Relaxed structures: Gd3Si5 on GaSb(110)

The contact is strained to fit the semiconductor's face, in one or more orientations, and the learned potential PET-MAD chose the terminations. DFT then relaxed each cell, with the semiconductor's middle held.

A periodic cell with two interfaces (Ga48Gd31Sb50Si39), relaxed in r2SCAN:
168
Lattice="8.6722 0 0 0 12.2643 0 0.0356 3.8293 40.8557" pbc="T T T"
Sb 2.168 1.533 1.084
Sb 6.504 1.533 1.084
Ga 4.336 6.132 1.084
Ga 8.672 6.132 1.084
Sb 2.168 7.665 1.084
Sb 6.504 7.665 1.084
Ga 4.336 12.264 1.084
Ga 8.672 12.264 1.084
Ga 2.168 3.066 3.252
Ga 6.504 3.066 3.252
Sb 4.336 4.599 3.252
Sb 8.672 4.599 3.252
Ga 2.168 9.198 3.252
Ga 6.504 9.198 3.252
Sb 4.336 10.731 3.252
Sb 8.672 10.731 3.252
Sb 2.168 1.533 5.42
Sb 6.504 1.533 5.42
Ga 4.336 6.132 5.42
Ga 8.672 6.132 5.42
Sb 2.168 7.665 5.42
Sb 6.504 7.665 5.42
Ga 4.336 12.264 5.42
Ga 8.672 12.264 5.42
Ga 6.509 3.163 7.514
Ga 2.17 3.076 7.557
Sb 0.035 4.625 7.612
Sb 4.308 4.619 7.609
Ga 2.174 9.118 7.635
Ga 6.509 9.139 7.614
Sb 0.011 10.683 7.57
Sb 4.335 10.685 7.572
Ga 4.381 12.395 9.576
Ga 8.647 12.39 9.576
Sb 2.177 1.592 9.736
Sb 6.516 1.67 9.66
Sb 6.509 7.494 9.723
Ga 0.019 5.988 9.923
Ga 4.333 5.982 9.916
Sb 2.179 7.603 9.866
Ga 2.182 9.693 11.655
Ga 6.498 9.07 11.788
Sb 8.396 10.932 11.764
Sb 4.625 10.953 11.778
Ga 2.193 3.089 11.974
Ga 6.53 2.829 12.084
Sb 4.436 4.547 12.264
Sb 8.622 4.547 12.266
Ga 6.536 12.653 13.068
Sb 2.165 12.911 13.342
Sb 2.197 7.748 13.487
Ga 6.543 7.695 13.746
Gd 0.119 9.985 14.757
Gd 4.281 9.988 14.767
Gd 4.401 2.313 14.884
Gd 8.664 2.315 14.897
Gd 0.036 6.146 15.069
Gd 4.359 6.147 15.066
Sb 6.543 12.021 15.745
Si 6.533 4.203 15.822
Si 2.201 4.149 15.851
Ga 2.241 12.454 15.897
Si 2.2 8.11 16.066
Si 6.536 8.426 16.052
Si 2.191 10.308 16.996
Si 6.531 2.183 17.081
Si 6.533 6.268 17.122
Si 2.189 2.208 17.171
Si 2.198 6.077 17.297
Gd 4.442 4.16 18.145
Gd 8.626 4.16 18.145
Gd 0.029 8.255 18.177
Gd 4.368 8.254 18.177
Gd 0.029 12.386 18.16
Gd 4.376 12.391 18.161
Si 6.536 10.314 18.981
Si 2.203 10.238 19.358
Si 6.539 2.38 19.452
Si 2.204 2.646 19.505
Si 6.537 5.972 19.459
Si 2.2 5.377 19.695
Si 2.202 7.914 20.2
Si 2.203 12.519 20.218
Si 6.537 8.255 20.308
Si 6.54 12.349 20.289
Gd 4.392 10.293 21.38
Gd 8.687 10.292 21.381
Gd 0.041 2.035 21.473
Gd 4.367 2.035 21.473
Gd 0.018 6.272 21.484
Gd 4.386 6.272 21.486
Si 2.203 4.178 22.246
Si 6.539 4.139 22.282
Si 2.203 8.353 22.537
Si 6.54 12.138 22.646
Si 2.204 12.204 22.568
Si 6.539 8.449 22.677
Si 2.204 6.181 23.607
Si 6.54 6.177 23.591
Si 2.205 14.405 23.601
Si 6.541 14.377 23.599
Gd 4.393 4.149 24.707
Gd 8.687 4.149 24.707
Gd 0.056 8.085 24.735
Gd 4.351 8.084 24.735
Gd 0.044 12.411 24.714
Gd 4.364 12.411 24.715
Si 6.54 10.203 25.445
Si 2.204 10.217 25.48
Si 6.541 6.138 25.94
Si 2.204 6.045 25.965
Si 6.538 14.417 25.956
Si 2.203 14.5 25.971
Si 2.204 12.241 26.8
Si 6.541 12.201 26.763
Si 2.203 8.254 26.998
Si 6.539 8.287 26.977
Ga 6.54 4.147 27.444
Gd 4.394 10.214 27.775
Gd 8.685 10.214 27.775
Gd 4.415 6.443 28.07
Gd 8.665 6.443 28.07
Gd 0.081 14.166 28.054
Gd 4.325 14.165 28.054
Sb 2.204 4.521 29.102
Sb 2.202 11.74 29.322
Sb 6.538 11.878 29.315
Gd 6.54 4.137 30.356
Ga 6.54 7.05 30.559
Sb 0.105 8.536 30.687
Sb 4.302 8.536 30.687
Ga 2.204 6.727 30.833
Sb 0.078 14.616 31.285
Sb 4.331 14.616 31.285
Ga 2.204 13.137 31.505
Ga 6.541 13.202 31.63
Ga 0.05 9.779 33.115
Ga 4.358 9.779 33.115
Sb 2.204 5.485 33.225
Sb 6.54 5.571 33.151
Ga 4.384 3.994 33.372
Ga 8.697 3.995 33.373
Sb 2.204 11.338 33.377
Sb 6.541 11.293 33.37
Ga 2.204 6.895 35.436
Ga 6.54 6.895 35.436
Sb 0.036 8.428 35.436
Sb 4.372 8.428 35.436
Ga 2.204 13.027 35.436
Ga 6.54 13.027 35.436
Sb 0.036 14.561 35.436
Sb 4.372 14.561 35.436
Ga 0.036 3.829 37.604
Ga 4.372 3.829 37.604
Sb 2.204 5.362 37.604
Sb 6.54 5.362 37.604
Ga 0.036 9.961 37.604
Ga 4.372 9.961 37.604
Sb 2.204 11.494 37.604
Sb 6.54 11.494 37.604
Ga 2.204 6.895 39.772
Ga 6.54 6.895 39.772
Sb 0.036 8.428 39.772
Sb 4.372 8.428 39.772
Ga 2.204 13.027 39.772
Ga 6.54 13.027 39.772
Sb 0.036 14.561 39.772
Sb 4.372 14.561 39.772
